Relaxed surfaces of WTi3Ge4Te2Sb2 (P4mm)

Miller indices refer to the conventional cell with roughly a = 5.2 Å, c = 8.3 Å. A slab's termination, or an adsorbate's site, needn't be the most stable one. Unless it was free, the lattice is the bulk crystal's, which may come from another functional.

A (001) slab (8 Ge, 4 Sb, 4 Te, 6 Ti and 2 W atoms), relaxed in RPBE with the first 12 atoms held:
24
Lattice="5.353 0 0 0 5.353 0 0 0 29.1888" pbc="T T F"
Te 0 0 5.996
Te 2.677 2.677 6.012
Ti 2.677 0 7.263
Ti 0 2.677 7.263
Ge 1.336 1.336 9.271
Ge 4.017 1.336 9.271
Ge 1.336 4.017 9.271
Ge 4.017 4.017 9.271
W 0 0 11.262
Ti 2.677 2.677 11.322
Sb 2.677 0 12.364
Sb 0 2.677 12.364
Te 0 0 14.304
Te 2.677 2.677 14.333
Ti 2.677 0 15.431
Ti 0 2.677 15.431
Ge 1.339 1.339 17.461
Ge 4.014 1.339 17.461
Ge 1.339 4.014 17.461
Ge 4.014 4.014 17.461
W 0 0 19.336
Ti 2.677 2.677 19.575
Sb 2.677 0 20.616
Sb 0 2.677 20.616

A (001) slab with H added as an adsorbate (16 Ge, 1 H, 8 Sb, 8 Te, 12 Ti and 4 W atoms), relaxed in RPBE with the first 24 atoms held:
49
Lattice="5.353 5.353 0 -5.353 5.353 0 0 0 29.1888" pbc="T T F"
Te 0 0 5.996
Te -2.677 2.677 6.012
Te 2.677 2.677 6.012
Te 0 5.353 5.996
Ti 0 2.677 7.263
Ti -2.677 5.353 7.263
Ti 2.677 5.353 7.263
Ti 0 8.03 7.263
Ge -1.336 1.336 9.271
Ge 1.336 1.336 9.271
Ge -4.017 4.017 9.271
Ge -1.336 4.017 9.271
Ge 1.336 4.017 9.271
Ge 4.017 4.017 9.271
Ge -1.336 6.689 9.271
Ge 1.336 6.689 9.271
W 0 0 11.262
Ti -2.677 2.677 11.322
Ti 2.677 2.677 11.322
W 0 5.353 11.262
Sb 0 2.677 12.364
Sb -2.677 5.353 12.364
Sb 2.677 5.353 12.364
Sb 0 8.03 12.364
Te 0 0 14.318
Te -2.677 2.677 14.335
Te 2.677 2.677 14.335
Te 0 5.353 14.313
Ti 0 2.676 15.441
Ti -2.677 5.353 15.441
Ti 2.677 5.353 15.441
Ti 0 8.03 15.441
Ge -1.345 1.345 17.475
Ge 1.345 1.345 17.475
Ge -4.008 4.008 17.475
Ge -1.342 4.011 17.461
Ge 1.342 4.011 17.461
Ge 4.008 4.008 17.475
Ge -1.342 6.695 17.461
Ge 1.342 6.695 17.461
W 0 5.353 19.329
W 0 0 19.375
Ti -2.677 2.677 19.615
Ti 2.677 2.677 19.615
Sb 0 2.71 20.629
Sb -2.643 5.353 20.629
Sb 2.643 5.353 20.629
Sb 0 7.996 20.629
H 0 0 21.112

A (001) slab with H added as an adsorbate (16 Ge, 1 H, 8 Sb, 8 Te, 12 Ti and 4 W atoms), relaxed in RPBE with the first 24 atoms held:
49
Lattice="5.353 5.353 0 -5.353 5.353 0 0 0 29.1888" pbc="T T F"
Te 0 0 5.996
Te -2.677 2.677 6.012
Te 2.677 2.677 6.012
Te 0 5.353 5.996
Ti 0 2.677 7.263
Ti -2.677 5.353 7.263
Ti 2.677 5.353 7.263
Ti 0 8.03 7.263
Ge -1.336 1.336 9.271
Ge 1.336 1.336 9.271
Ge -4.017 4.017 9.271
Ge -1.336 4.017 9.271
Ge 1.336 4.017 9.271
Ge 4.017 4.017 9.271
Ge -1.336 6.689 9.271
Ge 1.336 6.689 9.271
W 0 0 11.262
Ti -2.677 2.677 11.322
Ti 2.677 2.677 11.322
W 0 5.353 11.262
Sb 0 2.677 12.364
Sb -2.677 5.353 12.364
Sb 2.677 5.353 12.364
Sb 0 8.03 12.364
Te 2.677 2.678 14.335
Te -5.35 5.353 14.302
Te -0.003 5.353 14.302
Te 2.677 8.028 14.335
Ti 0 2.677 15.441
Ti -2.677 5.353 15.431
Ti 2.677 5.353 15.427
Ti 0 8.03 15.441
Ge 1.335 1.339 17.472
Ge -1.335 4.014 17.472
Ge 1.343 4.014 17.463
Ge 4.01 4.014 17.463
Ge -1.335 6.692 17.472
Ge 1.343 6.693 17.463
Ge 4.01 6.693 17.463
Ge 1.335 9.367 17.472
W 0.035 5.353 19.355
W 5.318 5.353 19.355
Ti 2.677 2.713 19.539
Ti 2.677 7.993 19.539
Sb 0 2.677 20.649
Sb -2.677 5.353 20.55
Sb 0 8.03 20.649
Sb 2.677 5.353 20.664
H -2.677 5.353 22.275

A (001) slab with OH added as an adsorbate (16 Ge, 1 H, 1 O, 8 Sb, 8 Te, 12 Ti and 4 W atoms), relaxed in RPBE with the first 24 atoms held:
50
Lattice="5.353 5.353 0 -5.353 5.353 0 0 0 29.1888" pbc="T T F"
Te 0 0 5.996
Te -2.677 2.677 6.012
Te 2.677 2.677 6.012
Te 0 5.353 5.996
Ti 0 2.677 7.263
Ti -2.677 5.353 7.263
Ti 2.677 5.353 7.263
Ti 0 8.03 7.263
Ge -1.336 1.336 9.271
Ge 1.336 1.336 9.271
Ge -4.017 4.017 9.271
Ge -1.336 4.017 9.271
Ge 1.336 4.017 9.271
Ge 4.017 4.017 9.271
Ge -1.336 6.689 9.271
Ge 1.336 6.689 9.271
W 0 0 11.262
Ti -2.677 2.677 11.322
Ti 2.677 2.677 11.322
W 0 5.353 11.262
Sb 0 2.677 12.364
Sb -2.677 5.353 12.364
Sb 2.677 5.353 12.364
Sb 0 8.03 12.364
Te -2.676 2.678 14.334
Te 0.003 5.353 14.303
Te 5.35 5.353 14.303
Te -2.677 8.028 14.335
Ti 0 2.677 15.441
Ti -2.676 5.353 15.427
Ti 2.677 5.354 15.433
Ti 0 8.029 15.441
Ge -1.335 1.339 17.475
Ge -4.008 4.012 17.463
Ge -1.345 4.012 17.464
Ge 1.336 4.014 17.474
Ge -4.008 6.693 17.463
Ge -1.345 6.693 17.463
Ge 1.335 6.692 17.475
Ge -1.335 9.367 17.474
W -5.311 5.353 19.354
W -0.042 5.353 19.354
Ti -2.677 2.714 19.548
Ti -2.677 7.991 19.543
Sb 2.677 5.355 20.514
Sb 0 2.676 20.662
Sb -2.677 5.354 20.664
Sb -0.001 8.028 20.663
O 2.679 5.458 22.542
H 2.715 4.556 22.903

A (001) slab with OH added as an adsorbate (16 Ge, 1 H, 1 O, 8 Sb, 8 Te, 12 Ti and 4 W atoms), relaxed in RPBE with the first 24 atoms held:
50
Lattice="5.353 5.353 0 -5.353 5.353 0 0 0 29.1888" pbc="T T F"
Te 0 0 5.996
Te -2.677 2.677 6.012
Te 2.677 2.677 6.012
Te 0 5.353 5.996
Ti 0 2.677 7.263
Ti -2.677 5.353 7.263
Ti 2.677 5.353 7.263
Ti 0 8.03 7.263
Ge -1.336 1.336 9.271
Ge 1.336 1.336 9.271
Ge -4.017 4.017 9.271
Ge -1.336 4.017 9.271
Ge 1.336 4.017 9.271
Ge 4.017 4.017 9.271
Ge -1.336 6.689 9.271
Ge 1.336 6.689 9.271
W 0 0 11.262
Ti -2.677 2.677 11.322
Ti 2.677 2.677 11.322
W 0 5.353 11.262
Sb 0 2.677 12.364
Sb -2.677 5.353 12.364
Sb 2.677 5.353 12.364
Sb 0 8.03 12.364
Te 0 0 14.306
Te -2.676 2.676 14.332
Te 2.677 2.677 14.332
Te 0 5.353 14.321
Ti -0.001 2.667 15.439
Ti -2.687 5.353 15.441
Ti 2.686 5.353 15.444
Ti -0.001 8.039 15.439
Ge -1.326 1.329 17.489
Ge 1.331 1.332 17.484
Ge -4.022 4.022 17.484
Ge -1.346 4.003 17.455
Ge 1.347 4.005 17.459
Ge -1.346 6.704 17.454
Ge 1.347 6.701 17.459
Ge -1.326 9.377 17.489
W -0.005 5.353 19.32
W -5.334 5.353 19.43
Ti 2.664 2.679 19.601
Ti 2.665 8.026 19.601
Sb -0.021 2.735 20.626
Sb -2.567 5.353 20.595
Sb 2.582 5.353 20.581
Sb -0.021 7.972 20.626
O 5.198 5.354 21.546
H -4.679 5.35 22.064
